Relaxed structures from a DFT study of a free-standing (0001) film of 6 cation layers cut from wurtzite (P63mc) AlN; 2×2 cell, with 3 × (Cl⁻ added on the positive face and H⁺ added on the negative face) per 33 Å² cell

They can include metastable forms, forms that only their symmetry keeps from distorting, and reference structures, such as a clean host or a free molecule. Many lattices were held, and may come from another functional. Learned potentials proposed many of the starting structures, and made any amorphous part.

A film (24 Al, 3 Cl, 3 H and 24 N atoms), relaxed in r2SCAN+rVV10:
54
Lattice="6.2034 0 0 3.1017 5.3723 0 0 0 30.2" pbc="T T F"
H 1.544 0.882 7.01
H 3.106 3.588 7.011
H 6.184 3.589 7.01
N 1.544 0.897 8.033
N 3.094 3.581 8.033
N 6.197 3.581 8.033
N 4.646 0.895 8.052
Al 3.153 1.757 8.6
Al 6.138 1.757 8.6
Al 4.646 4.477 8.634
Al 7.747 4.544 8.6
N 3.081 1.799 10.491
N 6.21 1.798 10.491
N 4.645 4.477 10.491
N 7.747 4.461 10.491
Al 1.544 0.906 11.12
Al 4.646 0.895 11.078
Al 3.086 3.576 11.119
Al 6.205 3.576 11.119
N 1.544 0.895 12.995
N 4.646 0.894 12.974
N 3.097 3.582 12.994
N 6.193 3.582 12.994
Al 3.1 1.789 13.604
Al 6.191 1.789 13.604
Al 4.645 4.478 13.612
Al 7.747 4.479 13.602
N 3.101 1.79 15.485
N 6.191 1.791 15.485
N 4.645 4.483 15.491
N 7.747 4.471 15.482
Al 1.545 0.906 16.099
Al 4.646 0.885 16.103
Al 3.096 3.582 16.101
Al 6.194 3.583 16.102
N 1.546 0.925 17.977
N 4.648 0.864 17.983
N 3.103 3.581 17.982
N 6.183 3.583 17.983
Al 3.119 1.792 18.593
Al 6.178 1.792 18.59
Al 7.746 4.442 18.619
Al 4.641 4.508 18.585
N 3.162 1.783 20.474
N 6.145 1.786 20.47
N 7.742 4.375 20.516
N 4.634 4.573 20.455
Al 1.548 0.998 21.049
Al 4.656 0.813 21.107
Al 6.12 3.558 21.132
Al 3.156 3.553 21.164
Cl 1.599 2.015 23.015
Cl 4.696 3.465 22.994
Cl 4.745 0.232 23.19

A film (24 Al, 3 Cl, 3 H and 24 N atoms), relaxed in r2SCAN+rVV10:
54
Lattice="6.2034 0 0 3.1017 5.3723 0 0 0 30" pbc="T T F"
H 1.558 0.887 6.987
H 3.119 3.592 6.987
H 6.199 3.592 6.987
N 1.558 0.9 8.01
N 4.659 0.899 8.031
N 3.107 3.585 8.01
N 6.211 3.585 8.01
Al 3.166 1.761 8.578
Al 6.153 1.761 8.578
Al 4.659 4.481 8.61
Al 7.761 4.548 8.578
N 3.095 1.804 10.468
N 6.224 1.803 10.468
N 4.659 4.481 10.467
N 7.76 4.466 10.468
Al 1.558 0.909 11.096
Al 4.659 0.9 11.053
Al 3.1 3.582 11.096
Al 6.218 3.581 11.096
N 4.66 0.901 12.949
N 1.56 0.899 12.971
N 3.111 3.59 12.971
N 6.208 3.587 12.971
Al 3.115 1.797 13.578
Al 6.209 1.793 13.578
Al 4.66 4.483 13.59
Al 7.76 4.487 13.578
N 3.116 1.804 15.458
N 6.215 1.791 15.458
N 4.662 4.485 15.468
N 7.756 4.486 15.458
Al 1.57 0.907 16.075
Al 4.662 0.903 16.076
Al 3.104 3.596 16.075
Al 6.211 3.58 16.075
N 1.591 0.909 17.955
N 4.663 0.905 17.953
N 3.094 3.613 17.956
N 6.203 3.563 17.956
Al 4.663 4.486 18.548
Al 3.137 1.827 18.578
Al 6.226 1.765 18.577
Al 7.729 4.494 18.577
N 4.663 4.487 20.422
N 6.263 1.708 20.461
N 3.171 1.887 20.463
N 7.661 4.493 20.461
Al 1.664 0.886 21.037
Al 6.147 3.514 21.034
Al 3.079 3.688 21.036
Al 4.666 0.906 21.237
Cl 2.681 0.685 23.013
Cl 5.445 2.722 23.004
Cl 2.734 4.687 23.007
